Relaxed structures: amorphous SiO2/HfO2 with an oxide layer of 50% Na and 50% V

Each slab has the added oxide between SiO2 below and HfO2 above. Learned potentials melted, quenched and relaxed it. DFT then relaxed only its middle, for up to 12 steps.

A slab (Hf24Na4O108Si24V4), relaxed in r2SCAN:
164
Lattice="10.5 0 0 0 10.5 0 0 0 29" pbc="T T F"
O 0.076 7.246 5.081
O 2.615 6.814 5.257
O 7.717 6.801 5.61
O 5.443 2.107 5.747
O 3.907 4.44 5.661
O 1.752 9.341 5.723
O 6.523 4.466 5.798
Si 1.427 7.761 5.832
O 3.986 0.092 5.907
O 5.176 6.732 5.899
Si 9.23 7.217 6.01
Si 3.738 6.014 6.089
O 6.92 10.473 6.093
Si 5.208 3.607 6.224
O 9.103 8.836 6.196
Si 5.449 0.635 6.427
Si 6.545 5.991 6.366
Si 2.524 10.424 6.654
O 1.488 1.186 6.88
Si 8.323 10.082 6.864
O 9.348 0.839 7.066
O 10.342 3.313 7.094
O 9.539 5.99 7.054
O 1.266 7.563 7.449
Si 0.108 1.765 7.575
O 3.376 6.123 7.674
O 5.057 3.62 7.841
Si 10.142 4.735 7.875
O 5.37 0.556 8.046
O 6.45 5.825 8.017
O 2.964 9.984 8.173
O 7.96 9.428 8.29
Si 2.001 6.512 8.445
O 1.083 5.178 8.485
Si 5.653 4.68 8.904
Si 4.172 0.146 9.052
O 0.611 1.706 9.069
Na 2.651 3.415 9.132
O 9.494 4.148 9.317
O 6.718 3.73 9.635
O 7.41 1.14 9.736
O 3.808 1.584 9.778
Si 8.113 10.176 9.773
O 4.452 5.022 9.932
O 2.206 7.174 9.875
O 9.051 7.019 10.262
O 4.204 9.665 10.323
O 9.633 10.483 10.273
Si 0.369 0.992 10.514
Si 7 2.469 10.588
O 7.45 9.147 10.802
O 1.621 0.077 10.926
Si 9.61 3.643 10.899
Si 7.685 7.572 11.093
O 6.418 6.667 11.185
O 0.156 2.42 11.29
Si 4.162 1.942 11.381
O 5.752 2.064 11.508
O 8.242 2.991 11.457
O 3.378 3.341 11.541
Si 2.204 7.183 11.522
Si 3.05 9.976 11.487
Si 4.151 4.808 11.572
Si 9.748 6.547 11.69
O 9.938 4.936 11.809
O 3.03 5.895 11.954
O 0.674 7.178 12.001
O 2.809 8.545 12.139
O 3.644 0.734 12.314
O 5.38 4.7 12.529
O 8.509 7.204 12.555
Hf 6.399 6.238 13.416
O 5.844 8.12 13.611
Na 9.229 4.12 14.733
O 7.707 5.616 14.712
O 2.678 5.748 14.838
O 1.109 0.632 14.873
O 5.217 5.89 15.033
O 3.866 10.151 15.071
O 6.839 10.429 15.107
Hf 5.562 8.961 15.309
O 9.131 1.925 15.401
O 6.412 2.558 15.529
V 2.415 0.131 15.848
O 0.662 3.979 15.85
V 7.492 1.383 15.868
V 3.704 6.003 16.029
Hf 0.424 2.03 16.33
O 3.841 7.763 16.327
O 6.783 7.834 16.466
Hf 6.782 5.659 16.578
O 2.533 1.625 16.651
O 1.65 9.472 16.932
Na 4.682 2.754 16.977
O 9.201 8.949 17.08
Si 1.02 4.639 17.305
O 4.965 5.048 17.298
O 7.782 4.193 17.412
O 2.58 5.185 17.357
O 7.523 1.038 17.516
O 0.127 5.867 17.772
O 0.01 0.935 17.933
V 7.944 8.142 18.005
O 0.766 3.286 18.218
Hf 3.165 8.541 18.166
O 4.029 10.281 18.199
O 7.396 6.473 18.416
Hf 10.475 9.465 18.543
O 7.116 9.272 18.846
O 4.131 7.108 18.983
O 3.626 3.04 19.051
Hf 3.885 5.074 19.229
O 1.431 8.194 19.189
O 6.296 2.627 19.279
O 9.349 7.953 19.324
Hf 7.519 4.287 19.375
Hf 7.362 1.038 19.578
Hf 3.874 1.223 19.671
Hf 0.161 1.914 19.735
Hf 0.252 6.452 19.693
O 8.827 2.646 19.776
O 9.417 0.147 20.027
O 1.966 0.611 20.04
O 5.702 5.106 20.139
O 2.016 5.37 20.107
O 9.203 5.253 20.188
Na 6.009 7.587 20.155
O 5.599 0.25 20.256
O 0.374 1.405 21.816
O 3.865 1.404 21.816
O 7.371 1.4 21.813
O 7.371 6.646 21.795
O 0.377 6.652 21.797
O 3.86 6.652 21.798
O 0.372 4.122 22.009
O 3.872 4.123 22.009
O 7.372 4.118 21.999
O 0.375 9.376 21.999
O 3.871 9.377 21.999
O 7.372 9.373 21.992
Hf 2.122 5.24 22.287
Hf 5.623 5.234 22.283
Hf 9.122 5.233 22.282
Hf 2.122 10.496 22.296
Hf 5.623 10.49 22.291
Hf 9.124 10.49 22.292
Hf 0.372 2.653 23.403
Hf 3.872 2.653 23.402
Hf 7.372 2.651 23.399
Hf 0.374 7.9 23.383
Hf 3.87 7.901 23.384
Hf 7.373 7.899 23.378
O 5.62 6.605 23.749
O 2.121 1.357 23.778
O 5.622 1.355 23.769
O 9.122 1.353 23.771
O 2.122 3.802 23.822
O 5.625 3.799 23.821
O 9.119 3.798 23.82
O 2.121 6.607 23.762
O 9.123 6.603 23.75
O 2.122 9.05 23.815
O 5.624 9.046 23.81
O 9.121 9.043 23.808

A slab (Hf24Na4O108Si24V4), relaxed in r2SCAN:
164
Lattice="10.5 0 0 0 10.5 0 0 0 29" pbc="T T F"
O 3.533 9.895 5.149
O 1.272 0.677 5.238
O 3.287 2.171 5.205
O 3.229 7.18 5.498
O 9.991 2.781 5.592
O 2.45 4.68 5.716
Si 2.821 0.724 5.752
O 9.232 0.253 5.941
O 5.011 3.895 5.893
Si 0.002 1.269 5.999
O 7.404 2.807 6.048
Si 3.462 3.5 6.112
Si 3.416 8.642 6.18
Si 2.376 6.126 6.41
Si 8.826 3.444 6.52
O 8.62 5.064 6.619
O 0.836 6.633 6.572
Si 6.089 3.212 6.896
O 1.993 8.897 6.976
O 4.726 8.61 7.113
O 7.237 9.408 7.067
Si 8.752 9.887 7.241
O 6.768 6.92 7.312
O 3.221 0.674 7.358
O 9.786 8.64 7.413
Si 0.744 7.982 7.502
O 0.48 1.343 7.559
O 5.498 1.942 7.718
O 3.233 3.182 7.711
Si 7.53 5.58 7.734
Si 6.188 8.374 7.731
O 6.457 4.384 7.947
O 3.021 6.167 7.925
O 9.069 2.975 8.062
Si 3.953 1.817 8.26
O 8.807 0.345 8.56
Si 9.789 1.639 8.619
O 1.084 7.369 9.031
O 8.111 5.953 9.22
Si 2.068 6.066 9.297
O 6.16 8.762 9.294
O 1.164 4.693 9.545
O 3.771 1.599 9.812
O 0.009 2.135 9.961
O 5.656 5.893 10.242
Si 0.686 3.492 10.569
O 3.084 6.07 10.591
Si 7.23 6.148 10.581
Si 6.629 9.045 10.818
O 7.669 10.254 11.078
Si 3.487 2.419 11.178
O 4.403 3.76 11.202
Si 4.45 5.401 11.192
O 1.969 2.883 11.34
O 7.322 7.629 11.253
O 8.023 2.365 11.485
O 7.698 5.024 11.62
O 5.272 9.483 11.642
O 10.122 4.05 11.655
Si 8.579 3.764 12.079
Si 7.885 0.896 12.253
O 3.923 1.36 12.313
Si 4.986 0.18 12.719
O 4.907 5.731 12.733
O 6.371 0.991 12.973
O 8.966 0.644 13.342
Na 5.168 3.217 13.569
O 8.347 3.748 13.693
O 1.932 9.325 13.653
O 2.852 3.81 13.924
Na 0.475 0.565 14.104
O 4.488 10.041 14.101
O 3.351 7.11 14.168
V 4.948 6.377 14.427
O 6.733 6.702 14.595
V 3.177 8.883 14.589
O 0.263 3.468 14.956
Na 6.938 0.653 15.3
V 2.038 3.745 15.322
V 9.085 3.698 15.281
O 4.966 5.042 15.549
O 5.594 2.497 15.617
O 5.027 7.931 15.567
Si 6.598 7.684 15.932
Na 0.291 6.841 15.963
O 2.541 2.334 16.134
O 8.48 2.37 16.113
O 8.825 5.182 16.054
O 2.181 5.271 16.145
O 7.599 8.923 16.073
O 2.584 9.063 16.142
Si 5.409 3.738 16.527
O 6.656 6.942 17.404
O 6.692 3.954 17.577
O 4.255 3.787 17.735
O 1.536 0.29 17.946
O 9.33 0.319 17.939
O 6.84 0.408 17.877
O 1.43 7.319 17.885
O 9.199 7.34 17.938
O 4.048 0.281 18
O 3.954 7.284 18.035
Hf 8.082 9.208 18.093
Hf 2.687 1.943 18.207
Hf 8.113 2.025 18.223
O 1.692 3.775 18.173
O 9.261 3.807 18.185
Hf 2.606 5.646 18.193
Hf 8.126 5.555 18.172
Hf 2.728 9.064 18.234
Hf 5.426 0.321 19.398
Hf 5.349 7.263 19.43
O 6.535 8.928 19.376
Hf 0.183 0.281 19.498
Hf 5.409 3.844 19.508
Hf 0.101 7.345 19.486
O 6.578 2.188 19.592
Hf 0.234 3.786 19.558
O 6.579 5.573 19.581
O 1.256 5.628 19.735
O 1.31 9.033 19.739
O 1.297 1.988 19.779
O 9.267 1.977 19.936
O 4.041 2.127 19.857
O 4 5.464 19.87
O 9.242 5.637 19.926
O 4.063 9.057 19.915
O 9.249 9.08 19.898
O 5.157 0.309 21.581
O 10.409 0.299 21.595
O 5.158 3.806 21.582
O 10.411 3.8 21.598
O 5.159 7.307 21.578
O 10.411 7.303 21.598
O 2.631 0.303 21.776
O 7.883 0.312 21.788
O 2.633 3.806 21.78
O 7.885 3.809 21.786
O 2.63 7.306 21.775
O 7.887 7.31 21.787
Hf 3.75 2.055 22.062
Hf 9.001 2.059 22.082
Hf 3.749 5.558 22.062
Hf 9.002 5.559 22.082
Hf 3.749 9.056 22.06
Hf 9.001 9.061 22.081
Hf 1.169 0.301 23.175
Hf 6.41 0.311 23.17
Hf 1.17 3.802 23.177
Hf 6.411 3.81 23.169
Hf 1.169 7.303 23.177
Hf 6.411 7.31 23.167
O 5.12 2.062 23.538
O 5.118 5.563 23.536
O 5.118 9.06 23.534
O 2.32 2.052 23.594
O 7.561 2.062 23.604
O 10.378 2.052 23.551
O 2.317 5.557 23.594
O 7.558 5.56 23.599
O 10.374 5.551 23.555
O 2.318 9.05 23.595
O 7.558 9.062 23.6
O 10.374 9.059 23.554

A slab (Hf24Na4O108Si24V4), relaxed in r2SCAN:
164
Lattice="10.5 0 0 0 10.5 0 0 0 29" pbc="T T F"
O 6.418 1.572 5.267
O 6.151 4.342 5.293
O 4.098 6.416 5.269
O 1.29 6.825 5.313
O 8.534 3.008 5.44
O 9.166 7.465 5.413
O 7.341 9.453 5.574
O 0.769 2.7 5.839
Si 6.956 3.012 5.837
O 6.619 6.899 5.845
O 4.811 10.078 5.832
O 10.021 4.987 5.902
Si 5.498 5.743 5.901
Si 6.309 0.128 6.027
Si 10.364 6.546 6.043
Si 2.75 7.057 6.008
Si 7.791 7.989 6.127
Si 9.867 3.431 6.248
O 2.774 8.665 6.238
O 2.642 0.963 6.297
Si 3.431 10.082 6.661
Si 2.055 2.389 6.795
O 3.116 3.634 6.816
O 5.06 5.32 7.407
O 2.64 6.227 7.401
O 6.863 2.955 7.47
O 6.517 0.387 7.612
O 10.346 6.828 7.654
O 8.091 8.083 7.735
O 9.66 3.035 7.823
Si 3.524 4.917 7.76
O 3.594 10.123 8.268
O 1.585 2.335 8.354
Si 6.589 1.735 8.497
Si 9.029 7.041 8.574
O 8.13 5.674 8.748
Si 0.214 2.873 9.035
O 5.184 2.013 9.247
O 3.421 4.603 9.319
O 7.669 1.422 9.667
O 0.221 4.306 9.83
Si 3.45 9.734 9.857
O 9.492 7.646 9.984
O 10.344 1.757 10.124
O 6.015 4.389 10.096
Si 7.265 5.41 10.09
O 4.318 8.369 10.118
O 6.541 6.85 10.346
O 1.947 9.561 10.444
Si 4.449 4.549 10.558
O 3.984 0.437 10.824
Si 4.809 1.808 10.82
Si 5.149 7.335 11.043
O 8.364 4.786 11.138
Si 7.482 0.891 11.196
O 4.08 3.17 11.344
Si 10.007 4.653 11.263
O 7.339 9.788 11.315
O 4.319 5.959 11.364
Si 9.781 7.534 11.578
O 6.128 1.6 11.748
Si 10.237 1.798 11.741
O 0.009 6.086 11.819
Si 1.482 9.749 12.03
O 8.724 1.353 12.101
O 0.168 8.748 12.135
O 10.375 3.368 12.207
O 0.87 0.798 12.301
O 8.349 7.577 12.334
O 5.663 8.07 12.396
Si 7.189 8.689 12.518
O 2.51 9.435 13.169
O 7.223 9.326 13.981
Na 8.114 3.454 14.209
Na 4.583 9.56 14.201
Na 1.849 1.782 14.449
O 9.75 1.892 14.65
O 9.674 5.04 14.649
O 4.121 1.781 14.658
Na 1.043 8.508 14.757
O 9.236 7.864 15.165
V 7.861 8.561 15.553
V 5.246 1.782 15.843
O 6.457 3.008 15.768
V 0.312 5.094 15.791
O 6.732 7.295 15.8
O 0.794 0.062 15.937
O 1.213 3.628 15.886
O 1.23 6.559 15.851
V 9.809 0.941 15.968
O 5.794 0.154 16.055
O 8.478 10.387 16.067
O 10.035 1.847 17.524
O 4.704 2.18 17.487
O 7.693 5.13 17.629
O 10.322 5.128 17.553
O 2.526 8.627 17.608
O 7.8 8.589 17.565
O 5.163 5.202 17.702
O 2.191 1.588 17.801
O 0.021 8.58 17.774
O 5.286 8.584 17.786
O 2.357 5.11 17.857
Hf 6.488 6.83 17.897
O 7.32 1.643 17.968
Hf 1.287 3.372 18.033
Hf 6.471 3.524 17.961
Hf 1.358 6.932 17.974
Hf 1.328 10.233 18.029
Hf 6.577 10.243 17.985
Hf 3.858 5.144 19.242
Hf 9.054 5.155 19.213
Hf 3.91 8.613 19.217
Hf 9.16 8.583 19.222
Hf 3.755 1.661 19.256
Hf 8.929 1.665 19.281
O 7.965 6.904 19.407
O 2.71 3.366 19.547
O 7.941 3.465 19.5
O 2.76 6.938 19.477
O 2.773 10.334 19.494
O 8.029 10.28 19.461
O 5.288 0.026 19.555
O 10.475 3.394 19.617
O 0.031 6.801 19.631
O 0.031 10.473 19.607
O 5.256 3.39 19.661
O 5.283 6.864 19.675
O 4.138 1.649 21.33
O 9.388 1.649 21.333
O 4.138 5.152 21.33
O 9.388 5.15 21.332
O 4.139 8.649 21.329
O 9.389 8.648 21.332
O 1.416 1.647 21.532
O 6.667 1.649 21.528
O 1.416 5.146 21.53
O 6.667 5.148 21.527
O 1.417 8.647 21.529
O 6.666 8.649 21.526
Hf 0.304 3.396 21.818
Hf 5.555 3.399 21.813
Hf 0.304 6.896 21.817
Hf 5.554 6.899 21.812
Hf 0.305 10.395 21.817
Hf 5.556 10.4 21.814
Hf 2.892 1.646 22.917
Hf 8.141 1.647 22.917
Hf 2.892 5.146 22.917
Hf 8.141 5.148 22.917
Hf 2.893 8.645 22.916
Hf 8.14 8.648 22.916
O 1.746 3.396 23.345
O 4.187 3.398 23.285
O 6.996 3.399 23.341
O 9.437 3.399 23.291
O 1.748 6.896 23.342
O 4.188 6.899 23.288
O 6.996 6.899 23.339
O 9.437 6.899 23.292
O 1.747 10.395 23.342
O 4.189 10.398 23.286
O 6.996 10.399 23.339
O 9.438 10.397 23.29

A slab (Hf24Na4O108Si24V4), relaxed in r2SCAN:
164
Lattice="10.5 0 0 0 10.5 0 0 0 29" pbc="T T F"
O 5.259 4.156 5.245
O 2.559 4.74 5.176
O 4.433 6.752 5.189
O 10.474 4.151 5.513
Si 4.066 5.213 5.623
O 2.59 8.597 5.622
O 5.955 1.586 5.73
O 5.133 9.379 5.685
O 7.864 3.404 5.923
O 10.284 9.016 5.901
Si 4.122 8.143 6.029
Si 6.244 3.152 6.11
Si 1.242 4.993 6.127
O 0.971 6.608 6.159
O 7.634 10.082 6.187
Si 6.064 0.06 6.344
Si 1.165 8.214 6.33
Si 9.262 3.897 6.588
Si 8.955 9.348 6.826
O 3.843 5.244 7.222
O 9.126 5.378 7.229
O 8.441 7.936 7.4
O 4.256 7.725 7.627
O 5.896 3.523 7.656
O 1.379 4.453 7.679
O 5.434 0.229 7.844
O 9.848 2.943 7.802
O 1.408 8.662 7.863
O 6.817 6.023 8.003
O 9.446 10.3 8.04
Si 8.358 6.497 8.08
Si 3.867 6.323 8.416
Si 6.134 4.733 8.717
Si 0.545 3.571 8.776
O 2.455 6.492 9.098
Si 1.697 7.907 9.29
Si 5.703 0.66 9.36
O 7.296 0.826 9.415
O 1.593 2.525 9.394
Si 8.787 0.183 9.504
O 4.865 5.525 9.455
O 8.728 6.434 9.644
O 7.115 4.148 9.851
O 0.105 4.633 9.938
O 5.082 2.029 9.997
O 0.432 7.424 10.146
O 4.922 9.993 10.164
O 9.675 1.231 10.327
O 2.654 8.698 10.282
Si 10.082 6.083 10.445
O 8.493 9.318 10.379
O 2.567 0.624 10.92
Si 1.976 2.116 10.914
Si 3.524 9.837 10.966
Si 4.745 2.471 11.536
O 3.21 3.027 11.527
Si 7.263 4.013 11.46
O 0.694 2.329 11.84
O 8.399 2.942 11.799
Si 9.588 1.727 11.996
O 5.736 3.68 11.98
Si 8.17 9.447 11.975
O 7.409 5.518 12.117
O 9.908 5.929 12.066
O 6.613 9.683 12.347
Na 5.078 6.036 12.414
O 9.019 0.213 12.486
O 3.973 9.439 12.471
O 5.018 1.279 12.576
O 8.492 8.019 12.695
Si 8.557 6.397 12.93
Si 5.279 10.241 13.073
Na 0.617 4.14 13.318
O 9.837 2.158 13.652
O 4.771 7.295 14.228
O 8.423 6.133 14.476
O 5.426 10.145 14.667
Na 8.255 8.538 15.249
V 9.467 1.75 15.283
O 9.189 0.142 15.39
O 10.438 4.772 15.362
O 2.927 3.962 15.521
O 3.1 0.776 15.635
O 8.168 2.821 15.615
O 5.289 2.273 15.678
V 4.772 7.495 15.853
V 4.669 0.718 15.965
Na 1.276 10.019 16.112
Hf 8.528 4.747 16.151
O 0.354 2.165 16.32
Hf 4.767 4.072 16.427
O 6.537 4.969 16.381
O 6.387 7.857 16.523
Hf 1.314 4.093 16.553
O 4.014 6.085 16.569
O 3.556 8.477 16.616
O 10.4 7.877 16.66
O 4.98 0.355 17.638
O 9.449 3.832 17.818
O 1.44 5.829 17.875
O 8.687 6.17 17.857
O 1.324 0.454 18.125
O 8.768 0.977 18.161
V 10.282 7.389 18.19
O 4.428 3.85 18.302
Hf 3.168 7.164 18.31
O 1.665 3.258 18.406
Hf 7.024 7.366 18.404
Hf 10.471 1.956 18.52
O 5.154 6.658 18.696
O 1.259 8.126 18.926
O 9.073 8.464 18.867
O 6.659 9.082 19.268
O 3.606 8.867 19.389
O 6.925 3.713 19.557
Hf 8.671 4.605 19.607
Hf 8.379 10.32 19.637
Hf 5.051 10.382 19.572
Hf 1.357 4.721 19.724
Hf 5.345 4.87 19.704
Hf 1.82 10.009 19.695
O 3.16 5.826 20.047
O 10.307 6.039 20.037
O 10.259 3.365 20.133
O 7.092 6.162 20.121
O 10.357 0.552 20.187
O 3.33 0.823 20.189
O 6.752 0.883 20.213
O 1.581 4.865 21.809
O 5.082 4.866 21.809
O 8.583 4.865 21.808
O 1.583 10.114 21.81
O 5.081 10.115 21.81
O 8.584 10.115 21.811
O 1.582 2.14 22.002
O 5.082 2.141 22.005
O 8.58 2.141 22.002
O 1.581 7.392 22
O 5.082 7.392 22.004
O 8.582 7.391 22.002
Hf 3.331 1.025 22.293
Hf 6.831 1.026 22.293
Hf 10.33 1.026 22.292
Hf 3.331 6.277 22.291
Hf 6.831 6.277 22.291
Hf 10.331 6.276 22.291
Hf 1.582 3.612 23.392
Hf 5.082 3.612 23.392
Hf 8.582 3.612 23.392
Hf 1.582 8.861 23.393
Hf 5.083 8.862 23.394
Hf 8.583 8.862 23.394
O 3.332 2.465 23.818
O 6.831 2.464 23.82
O 10.331 2.465 23.815
O 3.331 4.906 23.765
O 6.833 4.905 23.765
O 10.331 4.906 23.765
O 3.331 7.714 23.817
O 6.832 7.713 23.819
O 10.332 7.714 23.817
O 3.332 10.156 23.768
O 6.831 10.155 23.767
O 10.332 10.156 23.767

A slab (Hf24Na4O108Si24V4), relaxed in r2SCAN:
164
Lattice="10.5 0 0 0 10.5 0 0 0 29" pbc="T T F"
O 8.712 0.802 5.262
O 3.571 0.845 5.429
O 0.924 1.578 5.377
O 3.072 6.178 5.418
O 9.361 3.34 5.505
O 2.744 3.464 5.518
O 8.337 8.736 5.704
O 6.132 10.405 5.661
Si 9.87 1.815 5.842
O 0.664 5.128 5.826
Si 2.43 1.911 5.946
O 8.807 6.131 5.914
O 4.128 8.732 5.888
Si 7.721 10.218 6.006
Si 2.249 4.91 6.067
Si 9.651 4.77 6.248
Si 4.583 10.281 6.187
Si 3.612 7.319 6.474
Si 8.448 7.494 6.744
O 9.931 1.533 7.446
O 4.711 6.505 7.353
O 7.008 7.413 7.438
O 2.352 7.602 7.484
O 2.51 1.845 7.573
O 7.852 10.403 7.618
O 2.392 4.998 7.691
O 4.439 0.126 7.79
O 9.295 4.494 7.821
O 9.434 7.773 8.022
O 7.606 2.42 8.114
O 6.715 4.896 8.202
Si 6.062 6.389 8.213
Si 8.604 1.15 8.299
Si 2.115 6.365 8.523
Si 3.667 1.329 8.592
Si 7.96 3.932 8.573
O 4.771 2.489 8.968
O 0.654 6.429 9.212
Si 9.905 7.39 9.476
O 9.057 0.959 9.821
O 5.775 6.646 9.769
O 2.923 0.749 9.896
O 3.002 6.453 9.881
O 8.281 3.905 10.15
O 8.75 6.563 10.236
O 10.136 8.714 10.393
Si 5.409 2.551 10.52
O 6.725 1.588 10.715
O 5.548 4.125 10.812
O 0.28 3.588 10.996
Si 5.633 5.731 11.112
Si 8.204 1.138 11.183
Si 9.255 3.74 11.42
Si 3.047 1.056 11.48
Si 2.879 6.33 11.507
O 4.488 1.799 11.648
Si 8.435 6.398 11.818
O 2.256 4.91 11.931
Si 9.63 9.078 11.902
O 2.027 2.131 12.04
O 6.913 6.05 11.996
O 4.41 6.277 11.982
O 8.458 10.23 11.957
O 8.772 2.338 12.142
O 2.123 7.601 12.208
Si 1.351 3.597 12.252
O 2.959 10.155 12.278
O 9.181 5.063 12.371
O 9.011 7.717 12.565
O 0.423 9.569 12.726
Si 1.971 9.047 12.963
O 0.749 3.639 13.706
O 5.777 3.682 13.918
Na 5.07 1.407 14.148
O 6.376 7.307 14.095
Na 9.611 2.196 14.417
Na 9.96 5.242 14.625
O 2.167 9.004 14.569
O 3.788 6.825 14.856
O 2.999 1.036 14.971
O 8.19 3.848 15.022
V 6.566 3.774 15.339
Na 2.333 3.552 15.381
V 5.453 7.071 15.352
V 1.873 0.245 15.871
O 0.532 1.284 15.913
O 6.119 2.186 16.017
O 5.963 5.43 16.098
O 1.197 5.774 16.107
Hf 2.378 7.353 16.179
O 5.56 8.584 16.206
O 1.279 9.056 16.733
O 2.343 0.659 17.51
O 3.849 6.98 17.593
O 1.944 3.507 17.725
O 7.285 0.147 17.786
O 9.929 3.542 17.837
O 7.181 3.736 17.843
O 9.554 7.672 17.763
O 4.765 0.208 17.948
O 4.657 3.611 17.93
Hf 0.686 1.866 18.149
Hf 6.001 1.905 18.057
Hf 0.761 5.141 18.068
O 6.804 7.138 18.082
Hf 6.01 9.075 18.126
O 10.184 10.476 18.129
O 1.375 7.134 18.239
Hf 5.919 5.297 18.251
V 0.336 8.718 18.296
Hf 3.334 0.178 19.371
Hf 8.551 0.185 19.399
Hf 3.296 3.558 19.38
Hf 8.545 3.659 19.367
Hf 8.378 7.142 19.434
Hf 3.085 7.172 19.444
O 2.045 9.075 19.373
O 7.419 1.908 19.58
O 2.129 5.26 19.573
O 2.091 1.838 19.659
O 7.373 5.351 19.74
O 9.887 5.471 19.659
O 4.612 8.809 19.749
O 7.437 8.971 19.69
O 4.676 1.899 19.847
O 9.924 1.909 19.824
O 4.619 5.474 19.825
O 9.976 8.775 19.913
O 3.525 0.147 21.513
O 8.778 0.141 21.511
O 3.526 3.635 21.504
O 8.781 3.653 21.503
O 3.532 7.124 21.51
O 8.784 7.152 21.502
O 0.804 0.143 21.718
O 6.05 0.145 21.707
O 0.803 3.646 21.705
O 6.055 3.644 21.691
O 0.811 7.147 21.702
O 6.057 7.14 21.693
Hf 4.934 1.895 21.993
Hf 10.191 1.896 21.996
Hf 4.935 5.39 21.988
Hf 10.191 5.398 21.989
Hf 4.942 8.889 21.991
Hf 10.191 8.893 22
Hf 2.276 0.142 23.101
Hf 7.522 0.145 23.092
Hf 2.275 3.642 23.092
Hf 7.519 3.648 23.084
Hf 2.274 7.138 23.094
Hf 7.525 7.143 23.084
O 1.124 1.896 23.526
O 3.565 1.895 23.47
O 6.372 1.901 23.517
O 8.811 1.902 23.458
O 1.121 5.396 23.522
O 3.564 5.381 23.464
O 6.37 5.394 23.513
O 8.811 5.402 23.454
O 1.126 8.888 23.531
O 3.567 8.885 23.458
O 6.375 8.891 23.515
O 8.814 8.894 23.467

A slab (Hf24Na4O108Si24V4), relaxed in r2SCAN:
164
Lattice="10.5 0 0 0 10.5 0 0 0 29" pbc="T T F"
O 4.519 5.859 5.15
O 6.736 7.377 5.289
O 4.384 8.617 5.252
O 4.951 3.143 5.485
O 8.844 5.83 5.628
O 5.227 0.574 5.687
Si 5.155 7.275 5.673
O 8.979 3.137 5.826
O 2.621 10.382 5.939
O 0.638 4.596 6.084
Si 4.517 4.554 6.141
Si 8.043 7.101 6.224
Si 4.161 9.939 6.158
O 8.569 0.456 6.333
Si 9.541 4.578 6.343
O 9.036 8.365 6.286
O 1.422 2.11 6.394
Si 5.426 1.963 6.502
Si 8.461 1.982 6.848
O 3.075 4.313 6.835
Si 1.624 3.633 6.948
Si 1.598 0.597 6.975
O 6.899 2.22 7.067
Si 9.264 9.726 7.122
O 5.689 4.797 7.248
O 0.322 10.137 7.167
O 5.017 7.252 7.3
O 7.51 6.721 7.722
O 4.37 9.854 7.798
O 4.508 1.939 7.856
O 9.303 4.631 7.977
Si 6.006 6.187 8.02
O 9.339 2.092 8.229
O 2.257 0.732 8.453
O 1.1 3.578 8.501
Si 3.866 0.668 8.639
O 8.564 9.489 8.59
Si 10.008 3.449 8.862
O 5.997 5.605 9.553
O 4.107 0.833 10.228
Si 8.787 9.39 10.178
O 9.818 3.753 10.392
O 9.342 7.892 10.521
O 9.924 10.417 10.696
Si 6.551 5.671 11.082
O 7.477 9.654 11.138
O 6.765 7.255 11.178
O 1.978 10.15 11.152
Si 2.966 0.88 11.39
O 2.02 2.288 11.408
O 3.847 7.657 11.438
O 7.833 4.778 11.596
Si 9.471 4.507 11.776
Si 0.525 10.117 11.848
Na 3.617 4.01 12.13
O 5.286 5.473 12.114
O 10.116 5.97 12.081
Si 9.734 7.546 12.077
Si 7.109 8.459 12.198
O 0.373 8.626 12.474
V 4.632 7.146 12.695
O 3.637 0.839 12.821
Si 1.027 2.379 12.789
O 10.293 3.469 12.769
O 0.424 0.865 12.896
O 8.436 7.959 12.988
O 5.794 8.515 13.152
O 2.139 2.675 13.912
O 3.418 6.872 13.874
Si 3.517 1.757 14.219
O 4.901 2.526 14.251
O 6.611 6.031 14.982
O 1.722 8.683 15.019
O 9.47 5.99 15.246
O 3.139 0.617 15.332
Si 2.583 7.313 15.308
O 6.092 0.613 15.529
Na 5.567 9.017 15.53
O 1.59 6.094 15.607
O 0.408 0.426 15.79
Na 9.208 2.044 15.863
V 7.88 6.576 15.89
V 1.798 10.177 16.001
V 5.708 2.093 16.068
O 7.592 8.248 16.165
O 7.147 2.961 16.336
Na 5.033 5.2 16.325
Si 0.174 5.486 16.269
O 3.803 7.67 16.268
O 0.241 3.888 16.408
O 4.131 2.917 16.487
O 7.809 6.137 17.535
O 1.958 9.553 17.625
O 10.374 6.311 17.666
O 5.662 1.601 18.03
O 5.609 9.403 17.978
O 9.146 1.522 18.141
O 2.097 1.712 18.163
O 2.191 4.246 18.193
O 5.521 6.884 18.189
O 9.177 9.012 18.243
O 9.088 4.004 18.335
O 5.636 4.121 18.298
O 2.225 7.102 18.344
Hf 7.258 8.22 18.298
Hf 0.433 3.097 18.436
Hf 3.969 8.139 18.394
Hf 3.821 3.034 18.487
Hf 0.475 8.168 18.52
Hf 7.378 2.999 18.556
Hf 9.144 0.243 19.646
Hf 5.609 0.303 19.607
Hf 9.112 5.552 19.627
Hf 2.114 0.465 19.716
Hf 2.17 5.594 19.716
Hf 5.659 5.562 19.733
O 3.762 9.732 19.676
O 0.51 9.722 19.846
O 7.333 9.715 19.778
O 0.406 4.49 19.944
O 3.88 4.498 20.006
O 7.494 7.013 20.016
O 3.919 1.728 20.115
O 7.331 1.698 20.12
O 0.386 1.755 20.135
O 7.399 4.457 20.052
O 0.265 7.026 20.136
O 3.948 7.027 20.158
O 2.144 0.601 21.805
O 5.637 0.599 21.806
O 9.131 0.598 21.807
O 2.141 5.857 21.78
O 5.634 5.852 21.785
O 9.133 5.853 21.781
O 2.141 3.127 21.99
O 5.636 3.125 22.001
O 9.137 3.124 21.996
O 2.143 8.384 21.979
O 5.646 8.382 21.982
O 9.141 8.382 21.979
Hf 0.389 2.013 22.288
Hf 3.888 2.009 22.293
Hf 7.386 2.011 22.294
Hf 0.392 7.267 22.259
Hf 3.893 7.265 22.26
Hf 7.391 7.264 22.263
Hf 2.14 4.605 23.369
Hf 5.637 4.605 23.376
Hf 9.138 4.605 23.371
Hf 2.144 9.843 23.383
Hf 5.643 9.843 23.386
Hf 9.141 9.843 23.384
O 0.388 5.897 23.73
O 3.886 5.897 23.738
O 7.386 5.897 23.739
O 0.39 0.638 23.758
O 3.89 0.637 23.767
O 7.386 0.639 23.768
O 0.391 3.457 23.805
O 3.885 3.455 23.813
O 7.389 3.458 23.811
O 0.393 8.695 23.797
O 3.894 8.693 23.797
O 7.395 8.694 23.802
